Relaxed structures: amorphous Zn57Mg20Ga14Al9 oxide

A learned potential made each cell by melting and quenching, and DFT then relaxed it at 0 K.

A cell of the glass, with its volume free (Al4Ga6Mg10O52Zn27), relaxed in r2SCAN+rVV10:
99
Lattice="10.6629 0 0 0 10.6629 0 0 0 10.6629" pbc="T T T"
Zn 4.55 1.228 0.038
O 5.261 5.388 0.016
Mg 1.921 0.27 0.328
Zn 9.686 9.481 0.317
Mg 7.055 6.065 0.367
Al 2.34 3.434 0.631
O 3.16 7.492 0.674
Zn 6.692 9.132 0.83
O 2.845 1.792 1.002
O 8.504 2.564 1.041
Zn 10.3 1.9 1.142
O 0.696 3.53 1.179
Al 3.553 9.08 1.187
O 5.788 1.749 1.388
Mg 4.015 5.949 1.353
O 10.252 5.955 1.687
Zn 8.985 4.331 1.762
O 3.223 4.304 1.885
O 2.174 9.816 1.931
O 5.069 9.426 1.98
O 7.475 5.521 2.171
O 9.932 9.086 2.226
Zn 4.589 3.033 2.39
O 7.448 8.27 2.408
Mg 7.299 2.352 2.532
Zn 8.926 7.006 2.676
Zn 5.465 0.436 2.912
O 0.347 1.081 2.934
Mg 0.832 4.705 2.916
O 4.698 6.654 3.03
Ga 0.706 9.902 3.009
Zn 2.234 1.773 3.064
Zn 8.425 9.732 3.293
Zn 5.791 8.19 3.407
O 7.363 0.655 3.462
O 9.573 3.955 3.643
Mg 6.133 5.292 3.595
O 3.997 1.422 3.672
O 6.063 3.358 3.685
O 1.634 6.226 3.942
O 1.559 3.218 4.245
Mg 10.45 2.39 4.325
Ga 3.392 6.493 4.349
O 9.332 6.952 4.658
O 0.901 9.426 4.758
Zn 0.502 7.458 4.922
O 4.266 4.97 5.021
Zn 4.959 2.437 5.068
Mg 8.803 5.05 5.064
O 7.039 5.939 5.219
O 6.137 8.477 5.226
O 8.599 9.567 5.273
Zn 7.79 0.814 5.418
Zn 2.647 3.963 5.594
Ga 7.842 7.759 5.65
O 3.309 7.718 5.751
O 9.503 1.69 5.889
O 6.045 1.117 6.031
Zn 5.391 9.866 6.202
Zn 10.116 10.299 6.177
Zn 5.558 5.407 6.321
Mg 2.141 9.438 6.276
O 3.673 2.583 6.658
O 8.97 4.378 6.877
O 0.991 7.759 6.973
O 3.656 10.445 7.046
Zn 2.159 1.523 7.092
O 2.385 5.207 7.092
Al 2.54 6.921 7.123
O 0.953 0.094 7.334
Al 9.589 2.819 7.333
O 8.159 7.435 7.516
Zn 5.051 1.402 7.656
O 0.708 2.919 7.701
Zn 10.083 7.994 8.036
O 5.912 5.263 8.121
Zn 7.969 5.499 8.092
O 9.181 9.713 8.092
O 5.982 9.759 8.113
Ga 1.653 4.272 8.494
O 3.397 7.52 8.567
Zn 4.151 9.395 8.643
Zn 10.194 0.583 8.747
O 8.857 1.996 8.675
Ga 7.532 9.046 8.764
Zn 5.117 6.757 9.226
O 5.64 2.099 9.322
Zn 4.982 3.948 9.382
O 2.966 3.635 9.644
O 1.023 5.611 9.588
O 8.57 5.51 9.949
Zn 1.884 7.353 9.959
O 6.631 7.793 10.015
O 10.587 7.945 10.015
Mg 7.576 1.647 10.129
O 3.615 10.127 10.358
O 7.873 10.212 10.427
Ga 10.179 6.121 10.522
O 0.106 0.434 10.585

A cell of the glass, with its volume free (Al5Ga7Mg9O54Zn27), relaxed in r2SCAN+rVV10:
102
Lattice="10.6913 0 0 0 10.6913 0 0 0 10.6913" pbc="T T T"
Al 3.614 5.266 0.158
O 10.509 3.321 0.332
Ga 8.876 10.48 0.391
Ga 7.889 5.87 0.492
O 9.706 6.166 0.593
O 5.095 10.281 0.682
Zn 1.532 0.136 0.776
Zn 8.683 3.133 0.785
O 7.924 1.346 0.952
O 3.742 6.787 1.046
O 3.335 3.994 1.328
Zn 1.478 3.238 1.36
Zn 5.549 7.164 1.483
Zn 10.088 7.713 1.801
O 1.307 7.798 1.846
O 9.079 9.378 1.824
O 6.998 5.773 2.11
O 5.983 3.269 2.329
Zn 9.959 5.129 2.54
Zn 2.468 6.284 2.511
O 1.335 10.464 2.603
Zn 7.252 1.77 2.733
O 1.125 4.963 2.657
Mg 4.949 10.342 2.683
Ga 4.201 3.282 2.758
O 8.665 3.622 2.88
O 5.737 8.321 3.038
O 3.858 1.474 3.118
O 1.001 2.412 3.1
Zn 10.134 10.149 3.232
Al 6.986 4.387 3.306
O 9.313 6.733 3.357
Mg 1.882 8.733 3.475
Zn 7.399 7.26 3.624
O 6.402 0.44 3.739
Ga 2.123 1.069 3.675
Zn 9.957 2.54 4.149
O 3.537 9.685 4.112
Zn 1.673 4.004 4.247
O 3.172 6.884 4.247
O 3.614 4.037 4.383
Ga 4.512 8.132 4.392
O 9.4 0.714 4.554
O 6.575 5.644 4.578
O 0.352 8.966 4.633
Zn 5.348 1.778 4.817
O 6.809 3.094 4.791
Zn 9.793 7.555 5.026
O 8.04 8.512 5.022
Zn 7.701 10.457 4.981
O 1.609 0.933 5.476
O 0.287 3.557 5.534
Mg 4.112 5.555 5.599
Zn 0.045 10.462 5.855
Ga 6.876 4.492 6.018
Zn 3.126 10.466 6.045
O 5.05 7.881 6.161
O 4.424 1.113 6.256
O 10.366 6.639 6.628
Zn 6.919 8.369 6.563
Mg 10.098 4.699 6.844
Mg 1.302 2.425 6.876
O 7.059 10.366 6.889
O 5.408 4.876 7.047
Zn 1.317 7.438 7.122
O 8.224 4.51 7.203
O 2.528 9.01 7.194
O 3.013 6.35 7.255
Al 3.894 7.909 7.508
O 10.083 9.691 7.509
Mg 5.616 0.731 7.651
Zn 8.568 0.216 7.981
O 3.047 3.026 8.084
O 7.582 7.356 8.081
Zn 9.483 7.762 8.061
O 1.398 0.896 8.252
O 0.511 4.053 8.316
Zn 2.321 4.858 8.333
O 9.32 1.87 8.387
Zn 4.93 3.502 8.405
Zn 7.972 3.162 8.594
Zn 6.345 5.858 8.768
Ga 0.826 9.822 8.835
O 6.273 2.158 8.855
O 4.194 0.502 9.01
O 4.746 8.479 8.951
Al 2.829 1.578 9.076
O 0.531 7.917 9.069
Zn 6.732 8.581 9.422
Mg 0.146 2.012 9.568
O 4.819 5.008 9.648
O 7.648 10.199 9.711
Al 4.089 9.767 10.015
Mg 0.109 4.993 10.067
O 2.008 5.618 10.149
O 7.84 4.345 10.172
O 2.366 9.477 10.232
O 10.546 0.045 10.326
Zn 6.272 0.957 10.451
O 2.083 1.817 10.644
O 6.669 7.094 10.579
Mg 1.835 7.579 10.666

A cell of the glass, with its volume free (Al4Ga6Mg10O52Zn27), relaxed in r2SCAN+rVV10:
99
Lattice="10.5161 0 0 0 10.5161 0 0 0 10.5161" pbc="T T T"
Zn 10.061 8.481 0.147
O 3.725 0.943 0.529
O 4.124 6.779 0.516
O 6.484 8.516 0.467
Mg 2.75 2.653 0.61
Ga 7.596 9.923 0.606
Ga 3.074 5.318 0.923
O 1.37 8.403 0.931
O 0.952 1.994 1.095
O 9.875 5.012 1.096
O 6.772 5.677 1.205
Ga 0.545 6.498 1.313
Zn 10.017 3.188 1.71
Zn 5.634 7.267 1.657
O 8.092 2.816 1.809
Zn 5.932 3.937 1.82
O 3.735 3.863 1.897
O 9.624 7.583 1.986
Zn 8.446 5.937 2.127
Al 4.235 0.66 2.226
O 8.219 10.389 2.257
O 5.766 1.431 2.44
O 1.885 5.837 2.444
Zn 2.165 8.927 2.647
Al 7.477 1.421 2.675
O 4.028 9.512 2.735
Zn 1.202 1.359 2.963
Zn 9.576 9.23 3.003
O 3.133 1.538 3.353
O 0.788 10.07 3.438
O 5.031 7.008 3.499
O 0.252 2.987 3.588
O 5.831 4.181 3.826
Zn 3.158 6.599 3.767
Mg 3.983 3.337 3.853
Zn 1.208 4.611 3.909
O 7.8 6.336 3.852
Al 6.199 5.867 4.26
Zn 5.004 8.89 4.333
O 7.918 1.576 4.369
O 1.973 7.976 4.557
O 3.022 4.887 4.794
Zn 9.464 2.564 4.904
O 0.015 5.7 4.992
Zn 9.097 7.093 5.001
O 9.538 9.059 5.009
Zn 3.302 0.584 5.079
Zn 6.566 2.847 5.185
Al 0.827 9.303 5.268
O 6.595 9.33 5.292
O 4.761 2.054 5.517
Zn 8.162 10.421 5.461
O 1.493 0.377 5.865
O 5.88 6.213 5.948
Mg 1.422 6.509 6.049
O 4.033 9.562 5.986
O 7.933 3.826 6.165
Zn 9.7 4.679 6.428
Zn 4.176 5.397 6.376
Zn 6.843 7.886 6.608
O 10.178 2.549 6.67
O 8.43 6.753 6.84
O 0.87 8.29 6.865
Mg 5.649 10.431 6.872
O 7.617 0.929 7.088
Ga 1.182 1.67 7.198
Ga 4.162 2.55 7.217
O 2.417 3.08 7.224
Mg 2.919 8.432 7.17
Mg 7.022 5.242 7.308
O 2.91 6.423 7.331
O 5.183 4.048 7.544
Mg 8.514 2.626 7.744
O 0.286 5.358 7.858
Zn 9.999 7.313 7.896
O 6.433 9.048 8.105
O 4.555 1.07 8.244
Zn 2.09 4.879 8.408
Zn 7.857 10.285 8.579
O 1.408 0.818 8.808
O 7.945 4.462 8.893
O 5.902 6.248 8.874
O 3.542 8.829 8.974
Mg 3.118 0.147 9.302
Ga 5.103 4.653 9.347
Mg 5.341 8.063 9.405
O 9.547 2.615 9.509
Zn 9.852 4.719 9.52
O 9.312 7.029 9.668
O 3.322 4.138 9.788
Zn 5.317 1.541 10.014
Zn 7.57 6.207 9.964
O 9.231 10.045 10.044
O 7.064 0.876 10.138
Mg 0.021 1.099 10.101
Zn 2.583 7.678 10.102
O 1.587 5.961 10.316
Zn 7.805 2.905 10.354
O 5.851 3.357 10.435

A cell of the glass, with its volume free (Al4Ga8Mg9O54Zn27), relaxed in r2SCAN+rVV10:
102
Lattice="10.6517 0 0 0 10.6517 0 0 0 10.6517" pbc="T T T"
O 8.146 1.309 0.015
O 2.578 1.882 0.052
Zn 4.216 3.079 0.189
Zn 6.125 9.701 0.362
Zn 9.327 7.364 0.673
O 5.416 0.73 0.88
O 8.114 5.946 0.908
O 5.118 8.101 0.868
Ga 6.746 1.999 0.976
Mg 1.377 0.816 1.21
O 7.937 8.866 1.345
O 1.992 9.604 1.272
Al 1.767 6.298 1.51
O 10.397 2.14 1.682
O 1.523 4.581 1.653
O 0.205 7.106 1.901
Mg 6.686 7.443 1.908
Zn 3.68 8.773 1.958
O 4.238 3.031 2.11
Zn 4.099 1.031 2.276
O 7.122 3.15 2.377
Zn 0.607 8.963 2.442
Zn 8.119 4.828 2.489
Zn 5.366 4.373 2.68
O 2.83 7.101 2.665
O 9.83 10.136 2.727
Ga 9.315 1.233 2.928
O 6.435 5.86 2.935
O 2.169 1.481 2.995
Mg 0.731 3.306 3.024
O 7.53 0.664 3.065
O 4.077 10.056 3.326
Ga 8.113 9.471 3.383
O 9.731 4.524 3.548
Zn 10.243 6.362 3.672
Mg 3.376 3.08 3.943
O 6.549 8.492 3.864
Zn 6.704 2.071 4.099
Zn 2.411 0.064 4.3
Zn 5.301 6.589 4.322
O 4.291 4.812 4.383
Ga 2.333 7.535 4.401
O 9.11 7.683 4.392
O 1.213 9.095 4.371
O 9.682 1.981 4.57
O 1.661 3.353 4.843
O 4.929 2.146 4.858
Zn 5.054 9.49 4.95
O 1 6.484 5.016
Ga 9.215 3.696 5.142
O 3.925 7.759 5.215
O 7.425 3.515 5.34
O 8.698 9.907 5.31
Ga 10.249 8.854 5.371
Zn 5.581 4.089 5.603
Mg 7.48 8.022 5.701
Zn 1.444 4.914 5.93
O 3.381 10.473 5.951
O 6.096 6.372 6.136
Mg 8.979 0.951 6.196
Zn 1.205 2.21 6.325
Zn 4.321 1.437 6.511
O 10.268 4.063 6.628
O 6.191 9.326 6.691
Zn 4.263 6.672 6.82
O 0.03 1.026 7.059
O 0.052 8.698 7.153
O 2.835 5.368 7.259
O 7.521 1.257 7.473
O 2.862 2.461 7.526
O 8.125 7.214 7.537
Zn 3.492 9.42 7.511
O 5.378 3.91 7.559
Mg 6.939 5.479 7.622
Al 6.462 10.598 7.907
Al 3.67 3.955 7.999
Ga 9.789 7.496 8.208
O 4.89 0.685 8.259
Al 9.868 4.342 8.339
O 4.272 7.907 8.315
Mg 6.377 7.976 8.309
Mg 0.389 10.338 8.312
Zn 6.792 2.721 8.455
O 8.14 4.276 8.595
O 0.038 5.898 8.588
Zn 1.941 5.936 8.946
O 2.205 9.956 8.858
Zn 3.106 1.031 9.079
O 6.051 6.255 9.283
O 7.049 9.598 9.286
O 10.607 3.351 9.608
O 3.233 4.388 9.664
O 10.111 8.373 9.855
Zn 4.402 7.003 10.062
O 10.588 0.317 10.199
Zn 1.539 8.779 10.238
O 6.111 3.245 10.311
Zn 7.091 4.981 10.277
Ga 9.832 1.964 10.509
Zn 8.797 9.97 10.477
Zn 1.62 3.612 10.645
O 2.341 6.931 10.555

A cell of the glass, with its volume free (Al4Ga6Mg10O52Zn27), relaxed in r2SCAN+rVV10:
99
Lattice="10.6517 0 0 0 10.6517 0 0 0 10.6517" pbc="T T T"
O 9.053 6.144 0.016
O 4.046 3.881 0.221
Zn 3.332 10.02 0.234
O 4.353 1.067 0.372
Zn 4.142 7.067 0.351
O 4.842 8.862 0.64
Ga 6.127 0.623 0.74
O 6.843 2.376 0.728
Zn 0.583 0.712 0.926
Mg 5.543 4.852 1.151
O 9.288 0.985 1.427
O 9.597 3.727 1.635
Ga 8.255 6.343 1.639
O 1.891 10.131 1.644
O 1.813 2.124 1.657
Al 8.293 2.502 1.68
Mg 3.848 2.561 1.732
Ga 0.788 3.662 1.722
O 7.504 8.034 1.699
O 4.734 6.523 2.145
Zn 8.333 9.77 2.111
O 7.183 4.994 2.319
Zn 5.605 8.285 2.445
O 6.57 10.575 2.402
O 4.433 4.068 2.86
Zn 0.976 8.843 2.909
Ga 2.273 0.691 3.125
O 1.487 4.631 3.077
Mg 3.214 5.658 3.086
O 9.419 6.351 3.06
O 9.952 9.732 3.195
O 1.921 7.248 3.268
O 3.96 1.385 3.389
O 8.266 2.468 3.489
Zn 8.892 4.384 3.518
Mg 9.766 1.071 3.583
Mg 5.797 5.292 3.796
Zn 5.383 0.099 3.926
Mg 0.465 6.17 3.959
O 0.953 1.559 4.226
Zn 3.33 8.159 4.296
O 5.193 8.848 4.284
O 2.257 9.803 4.29
Zn 4.381 3.015 4.542
Zn 1.183 3.46 4.719
O 4.186 6.343 4.766
Zn 8.624 6.836 4.786
O 6.218 3.613 4.917
O 10.24 4.654 4.999
Al 7.455 2.124 5.105
O 8.75 0.625 5.206
O 6.956 6.296 5.227
Zn 9.652 9.575 5.173
O 10.179 7.703 5.307
O 6.049 1.076 5.428
O 2.92 3.975 5.663
Zn 1.789 0.273 5.786
Zn 5.573 7.589 5.757
Zn 6.889 4.617 6.377
Zn 3.389 5.789 6.426
O 8.247 2.997 6.482
O 3.28 1.02 6.688
O 0.329 10.112 6.71
Zn 9.861 4.15 6.841
Zn 0.635 8.012 6.784
Zn 9.646 1.179 6.883
Ga 5.091 0.779 6.978
Zn 2.467 2.72 7.031
O 0.443 2.524 7.055
O 2.398 7.359 7.07
O 5.407 9.65 7.426
O 4.983 6.778 7.509
Zn 3.908 8.515 7.89
O 8.291 0.679 8.139
O 5.639 1.987 8.247
O 6.985 4.781 8.232
O 10.088 5.354 8.298
Mg 7.492 2.716 8.36
Mg 7.144 9.777 8.35
Al 6.284 6.32 8.644
Zn 0.904 9.972 8.631
O 7.407 7.775 8.651
O 0.033 8.184 8.705
O 2.585 3.149 8.879
Mg 9.195 7.011 8.905
Zn 0.575 2.505 9.025
Zn 1.688 7.369 9.123
O 2.653 9.236 9.227
O 9.195 2.907 9.541
Mg 4.35 2.404 9.568
O 0.278 0.723 9.716
Zn 8.892 0.832 9.972
Al 2.618 4.472 10.048
Ga 9.757 4.589 10.003
O 2.801 6.191 9.979
O 5.887 6.294 10.347
O 7.241 10.201 10.333
O 0.933 4.25 10.604
Zn 6.657 8.262 10.565

A cell of the glass, with its volume free (Al5Ga7Mg9O54Zn27), relaxed in r2SCAN+rVV10:
102
Lattice="10.6348 0 0 0 10.6348 0 0 0 10.6348" pbc="T T T"
O 1.244 8.163 0.144
Mg 3.351 8.112 0.334
O 3.36 10.1 0.355
Zn 8.239 10.092 0.422
O 3.449 6.15 0.496
Zn 7.498 2.229 0.634
O 5.312 8.183 0.714
O 9.28 2.881 1.114
O 7.124 6.195 1.08
Zn 9.085 6.143 1.442
Zn 4.339 2.662 1.484
Zn 5.264 10.078 1.521
O 7.021 0.528 1.643
Zn 10.323 1.271 1.561
O 9.727 10.04 1.566
O 1.569 1.791 1.686
O 6.196 3.313 1.788
Zn 0.448 8.637 1.913
Zn 2.627 0.149 2.012
Al 6.645 4.946 2.268
Ga 3.421 5.603 2.269
O 4.425 0.999 2.525
O 3.216 3.81 2.542
Zn 5.767 7.607 2.632
O 10.014 7.138 2.799
Al 1.748 2.954 3.046
O 5.205 5.714 3.025
O 0.52 4.142 3.183
O 2.335 6.711 3.172
O 1.603 9.647 3.164
Mg 8.453 10.565 3.183
Zn 6.2 1.914 3.256
Mg 9.412 3.353 3.272
O 8.043 4.821 3.29
O 7.279 8.711 3.308
O 4.585 8.991 3.31
O 9.751 1.425 3.512
Mg 0.683 5.916 3.832
Ga 8.827 7.978 4.005
Mg 2.866 8.38 4.029
Zn 0.454 0.191 4.332
Zn 3.871 1.171 4.378
O 2.052 1.794 4.37
O 7.197 0.785 4.507
Zn 5.982 9.712 4.552
O 9.551 9.522 4.653
O 5.103 2.707 4.762
Zn 4.922 4.63 4.928
O 9.091 3.397 5.399
Mg 7.941 5.036 5.357
O 8.417 6.952 5.419
Ga 8.174 1.803 5.71
O 4.624 10.523 5.739
O 0.46 5.643 5.835
O 2.208 7.95 5.79
O 3.386 5.07 6.107
O 6.224 5.431 6.097
Zn 2.087 1.473 6.309
O 0.761 0.104 6.354
Ga 2.093 6.299 6.531
Zn 5.272 1.688 6.559
Mg 9.411 9.758 6.63
Ga 10.198 4.054 6.846
Zn 9.843 6.923 6.757
Mg 6.931 7.314 6.768
O 5 7.733 6.799
O 9.033 0.988 7.137
O 6.936 2.374 7.059
O 1.113 3.076 7.094
Zn 1.477 9.11 7.108
O 7.611 9.13 7.13
Ga 4.422 9.355 7.253
Zn 2.964 3.647 7.36
O 8.919 5.326 7.378
O 3.588 1.806 7.521
Zn 4.949 5.904 7.527
O 10.407 8.382 7.841
Zn 0.124 1.476 7.999
O 2.897 9.561 8.331
Al 8.044 2.101 8.436
O 1.784 6.36 8.412
O 5.456 10.318 8.502
O 9.559 3.064 8.582
Al 7.135 9.847 8.639
O 4.031 4.638 8.728
O 6.474 6.413 8.906
Zn 7.965 5.128 9.042
Mg 3.847 0.524 9.248
Zn 5.28 3.387 9.419
Zn 0.157 7.163 9.411
O 7.866 0.656 9.464
O 1.042 0.94 9.563
O 7.137 3.312 9.58
Ga 2.596 5.33 9.728
O 7.576 8.691 9.949
Zn 1.516 9.828 9.915
O 9.561 5.836 10.242
O 4.04 2.204 10.297
Zn 10.145 3.889 10.307
O 1.421 4.085 10.289
Al 6.562 7.331 10.412
Zn 2.041 2.318 10.457
